Relaxed crystal structures

Rh4B3 (Pnma), relaxed in r2SCAN:
{"group": "Pnma", "cell": {"a": 12.343, "b": 3.456, "c": 6.898}, "sites": [["Rh", "4c", 0.1472, 0.25, 0.9915], ["Rh", "4c", 0.4547, 0.25, 0.7312], ["Rh", "4c", 0.2036, 0.25, 0.3754], ["Rh", "4c", 0.3889, 0.25, 0.1437], ["B", "4c", 0.4731, 0.25, 0.4218], ["B", "4c", 0.0468, 0.25, 0.4893], ["B", "4c", 0.2737, 0.25, 0.6771]]}

Re4B3 (Pnma), relaxed in r2SCAN:
{"group": "Pnma", "cell": {"a": 12.278, "b": 3.668, "c": 6.78}, "sites": [["Re", "4c", 0.145, 0.25, 0.9777], ["Re", "4c", 0.4526, 0.25, 0.7426], ["Re", "4c", 0.1998, 0.25, 0.3661], ["Re", "4c", 0.3746, 0.25, 0.141], ["B", "4c", 0.4711, 0.25, 0.4122], ["B", "4c", 0.0426, 0.25, 0.4841], ["B", "4c", 0.2651, 0.25, 0.683]]}

Ni4B3 (Pnma), relaxed in r2SCAN:
{"group": "Pnma", "cell": {"a": 11.835, "b": 2.981, "c": 6.512}, "sites": [["Ni", "4c", 0.1485, 0.25, 0.9927], ["Ni", "4c", 0.4497, 0.25, 0.751], ["Ni", "4c", 0.2005, 0.25, 0.3817], ["Ni", "4c", 0.3768, 0.25, 0.1695], ["B", "4c", 0.4747, 0.25, 0.4371], ["B", "4c", 0.0396, 0.25, 0.4782], ["B", "4c", 0.2574, 0.25, 0.6851]]}

ReOs6 (Pnma), relaxed in r2SCAN:
{"group": "Pnma", "cell": {"a": 4.753, "b": 4.325, "c": 19.199}, "sites": [["Re", "4c", 0.3331, 0.25, 0.1429], ["Os", "4c", 0.3359, 0.25, -0.0005], ["Os", "4c", 0.3335, 0.25, 0.2857], ["Os", "4c", 0.3314, 0.25, 0.429], ["Os", "4c", 0.3333, 0.25, 0.5711], ["Os", "4c", 0.3341, 0.25, 0.7147], ["Os", "4c", 0.3327, 0.25, 0.857]]}

Os6Ir (Pnma), relaxed in r2SCAN:
{"group": "Pnma", "cell": {"a": 4.741, "b": 4.325, "c": 19.155}, "sites": [["Ir", "4c", 0.3349, 0.25, 0.1427], ["Os", "4c", 0.3324, 0.25, 0.0002], ["Os", "4c", 0.3337, 0.25, 0.2853], ["Os", "4c", 0.3346, 0.25, 0.4287], ["Os", "4c", 0.3345, 0.25, 0.5714], ["Os", "4c", 0.3341, 0.25, 0.7143], ["Os", "4c", 0.331, 0.25, 0.8574]]}

ReOs6 (P63/m), relaxed in r2SCAN:
{"group": "P6_3/m", "cell": {"a": 7.257, "c": 4.327}, "sites": [["Re", "2c", "1/3", "2/3", 0.25], ["Os", "6h", 0.7622, 0.8103, 0.25], ["Os", "6h", 0.905, 0.5252, 0.25]]}
